Relaxed structures: HfTa2Se6

Sheets with different numbers of layers were taken from layered HfTa2Se6, stacked as in the bulk. Each sheet stands free in vacuum, and its atoms and in-plane lattice relaxed.

HfTa2Se6 (C2/m), relaxed in rVV10:
{"group": "C2/m", "cell": {"a": 13.993, "b": 3.609, "c": 8.883, "beta": 108.38}, "sites": [["Hf", "2a", 0, 0, 0], ["Se", "4i", 0.0293, 0, 0.3152], ["Se", "4i", 0.1461, 0.5, 0.0323], ["Se", "4i", 0.1878, 0.5, 0.6459], ["Ta", "4i", 0.1732, 0.5, 0.3455]]}

A sheet of HfTa2Se6 (C2/m), 1 layer, relaxed in r2SCAN+D3(BJ):
9
Lattice="9.4832 -0.0002 0 -0.6719 3.5061 0 0 0 16.3856" pbc="T T F"
Se 4.058 0.778 6.554
Se 0.743 1.96 6.586
Se 6.708 3.103 6.611
Hf 0 0 8.193
Ta 6.014 1.152 8.197
Ta 2.797 2.353 8.189
Se 2.104 0.403 9.775
Se 8.068 1.546 9.8
Se 4.754 2.728 9.831

A sheet of HfTa2Se6 (C2/m), 1 layer, relaxed in rVV10:
9
Lattice="9.5895 -0.0002 0 -0.6794 3.5454 0 0 0 16.3856" pbc="T T F"
Se 4.098 0.785 6.515
Se 0.751 1.982 6.558
Se 6.782 3.137 6.582
Hf 0 0 8.193
Ta 6.072 1.163 8.196
Ta 2.838 2.382 8.19
Se 2.128 0.408 9.803
Se 8.159 1.563 9.828
Se 4.812 2.76 9.871

A sheet of HfTa2Se6 (C2/m), 2 layers, relaxed in r2SCAN+D3(BJ):
18
Lattice="9.4719 0 0 -0.671 3.5014 0 0 0 22.6493" pbc="T T F"
Se 4.061 0.778 6.572
Se 0.756 1.96 6.587
Se 6.694 3.098 6.617
Ta 6.008 1.151 8.22
Ta 2.799 2.351 8.211
Hf 8.798 3.501 8.183
Se 2.092 0.401 9.784
Se 8.068 1.546 9.797
Se 4.746 2.725 9.853
Se 0.694 1.948 12.796
Se 4.019 0.77 12.865
Se 6.844 3.127 12.852
Ta 0.104 0.02 14.43
Ta 2.642 2.321 14.438
Hf 6.114 1.172 14.467
Se 8.218 1.575 16.032
Se 2.05 0.393 16.077
Se 4.685 2.713 16.062

A sheet of HfTa2Se6 (C2/m), 2 layers, relaxed in rVV10:
18
Lattice="9.5864 -0.0002 0 -0.6792 3.5442 0 0 0 22.6493" pbc="T T F"
Se 4.106 0.787 6.521
Se 0.767 1.984 6.545
Se 6.771 3.135 6.576
Ta 6.068 1.163 8.209
Ta 2.846 2.383 8.202
Hf 8.902 3.543 8.163
Se 2.117 0.406 9.799
Se 8.167 1.565 9.81
Se 4.809 2.759 9.885
Se 0.697 1.971 12.764
Se 6.925 3.164 12.839
Se 4.069 0.78 12.85
Ta 0.118 0.023 14.44
Ta 2.66 2.347 14.447
Hf 6.19 1.186 14.486
Se 2.079 0.398 16.129
Se 8.321 1.595 16.074
Se 4.739 2.745 16.105
